Relaxed structures: Pm-3m ScRh3(100) on I4/mmm Rb2CaH4(001)

5 cells of ScRh3(100) on 4 of Rb2CaH4(001), with [02-1] along [010]; the film is strained by +2.5% and +2.5% in the plane and −2.8% along its normal. The learned potential PET-MAD placed the film on the substrate, for up to three pairs of terminations. DFT then relaxed up to 6 Å on each side of the interface, with the rest of the substrate held and the rest of the film rigid, and the same atoms of each slab alone.

The interface (12 Ca, 48 H, 24 Rb, 45 Rh and 15 Sc atoms), relaxed in r2SCAN+rVV10:
144
Lattice="8.918 0 0 0 8.918 0 0 0 44.8" pbc="T T F"
H 0 4.451 7.026
H 4.459 4.451 7.026
H 0 8.91 7.026
H 4.459 8.91 7.026
Rb 2.23 2.224 7.123
Rb 6.689 2.224 7.123
Rb 2.23 6.684 7.123
Rb 6.689 6.684 7.123
H 2.227 0.002 9.336
Ca 4.458 0.001 9.319
H 6.686 0.002 9.336
Ca 8.917 0.001 9.319
H 0.004 2.231 9.339
H 4.463 2.231 9.339
H 2.227 4.461 9.336
Ca 4.458 4.46 9.319
H 6.686 4.461 9.336
Ca 8.917 4.46 9.319
H 0.004 6.69 9.339
H 4.463 6.69 9.339
Rb 2.229 2.229 11.492
Rb 6.689 2.229 11.492
Rb 2.229 6.689 11.492
Rb 6.689 6.689 11.492
H 0 0 11.616
H 4.459 0 11.616
H 0 4.459 11.616
H 4.459 4.459 11.616
H 2.229 2.229 14.369
H 6.689 2.229 14.369
H 2.229 6.689 14.369
H 6.689 6.689 14.369
Rb 0 0 14.492
Rb 4.459 0 14.492
Rb 0 4.459 14.492
Rb 4.459 4.459 14.492
H 2.229 0 16.67
H 6.689 0 16.67
H 0 2.229 16.67
Ca 2.229 2.229 16.67
H 4.459 2.229 16.67
Ca 6.689 2.229 16.67
H 2.229 4.459 16.67
H 6.689 4.459 16.67
H 0 6.689 16.67
Ca 2.229 6.689 16.67
H 4.459 6.689 16.67
Ca 6.689 6.689 16.67
Rb 0 0 18.849
Rb 4.459 0 18.849
Rb 0 4.459 18.849
Rb 4.459 4.459 18.849
H 2.229 2.229 18.972
H 6.689 2.229 18.972
H 2.229 6.689 18.972
H 6.689 6.689 18.972
H 0 0 21.725
H 4.459 0 21.725
H 0 4.459 21.725
H 4.459 4.459 21.725
Rb 2.229 2.229 21.848
Rb 6.689 2.229 21.848
Rb 2.229 6.689 21.848
Rb 6.689 6.689 21.848
H 2.227 0.008 23.927
H 4.45 2.232 23.932
H 8.916 2.227 23.92
H 6.68 4.446 23.939
H 2.222 4.459 23.927
H 0.009 6.685 23.943
H 4.458 6.693 23.922
H 6.689 8.917 23.927
Ca 0.005 0 24.013
Ca 4.451 0.013 24.016
Ca 4.445 4.453 24.021
Ca 8.916 4.454 24.021
Rb 6.703 2.196 25.86
Rb 2.279 6.705 25.86
Rb 6.668 6.684 25.916
Rb 2.17 2.251 26.006
H 4.37 0.272 27.193
H 8.66 4.258 27.198
H 4.107 4.596 27.186
H 0.115 8.889 27.209
Rh 0.152 1.349 28.349
Rh 4.007 3.237 28.342
Rh 1.112 4.207 28.328
Rh 5.596 8.513 28.348
Rh 2.999 0.347 28.358
Rh 7.434 4.948 28.384
Rh 4.757 5.827 28.368
Rh 8.315 7.67 28.369
Rh 6.513 2.286 28.59
Rh 2.04 6.746 28.588
Sc 2.066 2.288 30.064
Sc 7.411 0.463 30.236
Rh 4.703 1.375 30.242
Rh 8.338 3.187 30.246
Rh 2.965 4.926 30.232
Sc 0.238 5.846 30.247
Rh 6.522 6.748 30.178
Sc 3.882 7.632 30.242
Sc 5.624 4.106 30.256
Rh 1.153 8.559 30.255
Rh 2.933 0.513 32.081
Rh 0.29 1.413 32.081
Rh 6.521 2.281 32.097
Rh 3.829 3.154 32.082
Rh 1.191 4.053 32.081
Rh 7.417 4.965 32.124
Rh 4.739 5.847 32.123
Rh 2.06 6.741 32.096
Rh 8.295 7.641 32.122
Rh 5.622 8.521 32.12
Sc 7.41 0.501 33.976
Rh 4.736 1.391 33.998
Sc 2.059 2.285 33.976
Rh 8.303 3.175 33.998
Sc 5.626 4.069 33.976
Rh 2.952 4.958 33.998
Sc 0.276 5.852 33.976
Rh 6.519 6.742 33.998
Sc 3.843 7.636 33.976
Rh 1.168 8.526 33.998
Rh 2.953 0.5 35.876
Rh 0.279 1.391 35.876
Rh 6.52 2.284 35.876
Rh 3.846 3.175 35.876
Rh 1.169 4.067 35.876
Rh 7.413 4.959 35.876
Rh 4.737 5.851 35.876
Rh 2.062 6.742 35.876
Rh 8.304 7.635 35.876
Rh 5.63 8.526 35.876
Sc 7.415 0.5 37.717
Rh 4.739 1.391 37.674
Sc 2.065 2.283 37.717
Rh 8.307 3.174 37.674
Sc 5.632 4.067 37.717
Rh 2.956 4.958 37.674
Sc 0.281 5.85 37.717
Rh 6.523 6.741 37.674
Sc 3.848 7.634 37.717
Rh 1.172 8.525 37.674

The strained slab of Pm-3m ScRh3(100) alone (45 Rh and 15 Sc atoms), relaxed in r2SCAN+rVV10:
60
Lattice="8.918 0 0 0 8.918 0 0 0 22.4" pbc="T T F"
Rh 2.948 0.5 6.565
Rh 0.273 1.391 6.565
Rh 6.515 2.284 6.565
Rh 3.84 3.175 6.565
Rh 1.164 4.068 6.565
Rh 7.408 4.958 6.565
Rh 4.731 5.851 6.565
Rh 2.057 6.742 6.565
Rh 8.299 7.635 6.565
Rh 5.624 8.526 6.565
Sc 7.407 0.501 8.34
Sc 2.056 2.284 8.34
Sc 5.623 4.068 8.34
Sc 0.273 5.851 8.34
Sc 3.84 7.635 8.34
Rh 4.732 1.392 8.365
Rh 8.299 3.176 8.365
Rh 2.948 4.959 8.365
Rh 6.516 6.743 8.365
Rh 1.165 8.526 8.365
Rh 2.948 0.5 10.235
Rh 0.273 1.392 10.235
Rh 6.515 2.284 10.235
Rh 3.84 3.176 10.235
Rh 1.164 4.068 10.235
Rh 7.407 4.959 10.235
Rh 4.732 5.851 10.235
Rh 2.056 6.743 10.235
Rh 8.299 7.635 10.235
Rh 5.623 8.527 10.235
Sc 7.406 0.502 12.098
Rh 4.731 1.392 12.12
Sc 2.055 2.285 12.098
Rh 8.299 3.175 12.12
Sc 5.622 4.069 12.098
Rh 2.948 4.959 12.12
Sc 0.271 5.853 12.098
Rh 6.515 6.742 12.12
Sc 3.838 7.636 12.098
Rh 1.164 8.526 12.12
Rh 2.949 0.501 13.997
Rh 0.275 1.392 13.998
Rh 6.516 2.284 13.997
Rh 3.842 3.175 13.998
Rh 1.165 4.068 13.997
Rh 7.409 4.959 13.998
Rh 4.732 5.851 13.997
Rh 2.058 6.743 13.998
Rh 8.3 7.635 13.997
Rh 5.626 8.526 13.998
Sc 7.411 0.5 15.839
Rh 4.735 1.391 15.796
Sc 2.06 2.284 15.839
Rh 8.302 3.175 15.796
Sc 5.628 4.067 15.839
Rh 2.952 4.958 15.796
Sc 0.277 5.851 15.839
Rh 6.519 6.742 15.796
Sc 3.844 7.634 15.839
Rh 1.168 8.525 15.796

The interface (12 Ca, 48 H, 24 Rb, 45 Rh and 15 Sc atoms), relaxed in r2SCAN+rVV10:
144
Lattice="8.918 0 0 0 8.918 0 0 0 44.8" pbc="T T F"
H 0 4.451 6.832
H 4.459 4.451 6.832
H 0 8.91 6.832
H 4.459 8.91 6.832
Rb 2.23 2.224 6.928
Rb 6.689 2.224 6.928
Rb 2.23 6.684 6.928
Rb 6.689 6.684 6.928
H 2.227 0.002 9.141
Ca 4.458 0.001 9.124
H 6.686 0.002 9.141
Ca 8.917 0.001 9.124
H 0.004 2.231 9.144
H 4.463 2.231 9.144
H 2.227 4.461 9.141
Ca 4.458 4.46 9.124
H 6.686 4.461 9.141
Ca 8.917 4.46 9.124
H 0.004 6.69 9.144
H 4.463 6.69 9.144
Rb 2.229 2.229 11.298
Rb 6.689 2.229 11.298
Rb 2.229 6.689 11.298
Rb 6.689 6.689 11.298
H 0 0 11.421
H 4.459 0 11.421
H 0 4.459 11.421
H 4.459 4.459 11.421
H 2.229 2.229 14.174
H 6.689 2.229 14.174
H 2.229 6.689 14.174
H 6.689 6.689 14.174
Rb 0 0 14.297
Rb 4.459 0 14.297
Rb 0 4.459 14.297
Rb 4.459 4.459 14.297
H 2.229 0 16.476
H 6.689 0 16.476
H 0 2.229 16.476
Ca 2.229 2.229 16.476
H 4.459 2.229 16.476
Ca 6.689 2.229 16.476
H 2.229 4.459 16.476
H 6.689 4.459 16.476
H 0 6.689 16.476
Ca 2.229 6.689 16.476
H 4.459 6.689 16.476
Ca 6.689 6.689 16.476
Rb 0 0 18.654
Rb 4.459 0 18.654
Rb 0 4.459 18.654
Rb 4.459 4.459 18.654
H 2.229 2.229 18.777
H 6.689 2.229 18.777
H 2.229 6.689 18.777
H 6.689 6.689 18.777
H 0 0 21.53
H 4.459 0 21.53
H 0 4.459 21.53
H 4.459 4.459 21.53
Rb 2.229 2.229 21.654
Rb 6.689 2.229 21.654
Rb 2.229 6.689 21.654
Rb 6.689 6.689 21.654
Ca 4.476 0.009 23.749
H 4.476 2.232 23.735
Ca 0.009 4.48 23.734
H 2.216 4.478 23.732
H 6.713 4.477 23.698
H 4.471 6.725 23.687
H 0.014 2.269 23.832
Ca 4.462 4.491 23.788
H 2.256 0.018 23.86
H 6.699 0.03 23.856
H 0.008 6.707 23.879
Ca 0.021 0.043 24.021
Rb 6.65 2.455 25.824
Rb 6.59 6.635 25.811
Rb 2.444 2.322 25.861
Rb 2.304 6.582 25.869
H 4.501 4.657 26.058
H 0.109 0.324 26.637
H 4.426 7.805 27.291
H 8.201 4.499 27.372
Rh 0.115 0.339 28.326
Sc 4.56 4.8 28.493
Rh 5.384 7.543 28.647
Rh 7.236 3.99 28.663
Sc 6.372 1.193 28.835
Rh 3.673 2.168 28.795
Sc 0.874 3.044 28.787
Rh 1.878 5.703 28.811
Sc 8.165 6.63 28.802
Sc 2.775 8.454 28.782
Rh 1.821 1.271 30.529
Rh 8.111 2.141 30.532
Rh 5.448 3.107 30.493
Rh 2.794 3.939 30.51
Rh 6.28 5.739 30.477
Rh 3.673 6.582 30.501
Rh 0.978 7.563 30.535
Rh 7.253 8.395 30.53
Rh 4.553 0.376 30.567
Rh 0.084 4.846 30.571
Sc 6.324 1.286 32.419
Sc 0.984 3.063 32.428
Rh 7.213 3.949 32.437
Sc 4.548 4.837 32.421
Rh 1.878 5.735 32.443
Sc 8.098 6.618 32.422
Rh 5.438 7.507 32.438
Sc 2.771 8.399 32.423
Rh 0.092 0.384 32.454
Rh 3.642 2.163 32.453
Rh 4.545 0.381 34.303
Rh 1.869 1.274 34.303
Rh 8.112 2.164 34.303
Rh 5.437 3.058 34.303
Rh 2.761 3.948 34.303
Rh 0.086 4.842 34.303
Rh 6.329 5.732 34.303
Rh 3.653 6.625 34.303
Rh 0.978 7.515 34.303
Rh 7.22 8.409 34.303
Rh 0.086 0.381 36.209
Sc 6.33 1.277 36.182
Rh 3.653 2.164 36.209
Sc 0.979 3.061 36.182
Rh 7.22 3.948 36.209
Sc 4.546 4.845 36.182
Rh 1.869 5.732 36.209
Sc 8.114 6.628 36.182
Rh 5.436 7.515 36.209
Sc 2.763 8.412 36.182
Rh 4.55 0.375 37.962
Rh 1.868 1.272 37.962
Rh 8.117 2.159 37.962
Rh 5.435 3.056 37.962
Rh 2.766 3.942 37.962
Rh 0.084 4.839 37.962
Rh 6.333 5.726 37.962
Rh 3.651 6.623 37.962
Rh 0.982 7.509 37.962
Rh 7.219 8.407 37.962

The strained slab of Pm-3m ScRh3(100) alone (45 Rh and 15 Sc atoms), relaxed in r2SCAN+rVV10:
60
Lattice="8.918 0 0 0 8.918 0 0 0 22.4" pbc="T T F"
Sc 6.352 1.312 6.539
Sc 1 3.097 6.539
Sc 4.568 4.88 6.539
Sc 8.136 6.663 6.539
Sc 2.785 8.446 6.539
Rh 0.109 0.42 6.645
Rh 3.676 2.204 6.645
Rh 7.244 3.988 6.645
Rh 1.892 5.771 6.645
Rh 5.46 7.555 6.645
Rh 4.568 0.42 8.401
Rh 1.893 1.312 8.401
Rh 8.135 2.204 8.401
Rh 5.46 3.096 8.401
Rh 2.784 3.988 8.401
Rh 0.109 4.88 8.401
Rh 6.352 5.771 8.401
Rh 3.676 6.663 8.401
Rh 1.001 7.555 8.401
Rh 7.243 8.447 8.401
Rh 0.109 0.42 10.326
Sc 6.351 1.313 10.3
Rh 3.676 2.204 10.326
Sc 1.001 3.096 10.301
Rh 7.244 3.987 10.326
Sc 4.568 4.88 10.3
Rh 1.893 5.771 10.326
Sc 8.135 6.664 10.301
Rh 5.46 7.555 10.326
Sc 2.784 8.447 10.3
Rh 4.568 0.42 12.179
Rh 1.892 1.314 12.179
Rh 8.135 2.204 12.179
Rh 5.46 3.097 12.179
Rh 2.784 3.987 12.179
Rh 0.109 4.881 12.179
Rh 6.351 5.771 12.179
Rh 3.676 6.664 12.179
Rh 1.001 7.554 12.179
Rh 7.243 8.448 12.179
Rh 0.109 0.42 14.085
Sc 6.353 1.317 14.059
Rh 3.676 2.204 14.085
Sc 1.002 3.1 14.059
Rh 7.243 3.987 14.085
Sc 4.569 4.884 14.059
Rh 1.892 5.771 14.085
Sc 8.137 6.667 14.059
Rh 5.459 7.554 14.085
Sc 2.786 8.451 14.059
Rh 4.572 0.414 15.839
Rh 1.891 1.311 15.838
Rh 8.139 2.198 15.839
Rh 5.458 3.095 15.838
Rh 2.789 3.981 15.839
Rh 0.107 4.879 15.838
Rh 6.356 5.765 15.839
Rh 3.674 6.662 15.838
Rh 1.005 7.548 15.839
Rh 7.242 8.446 15.838
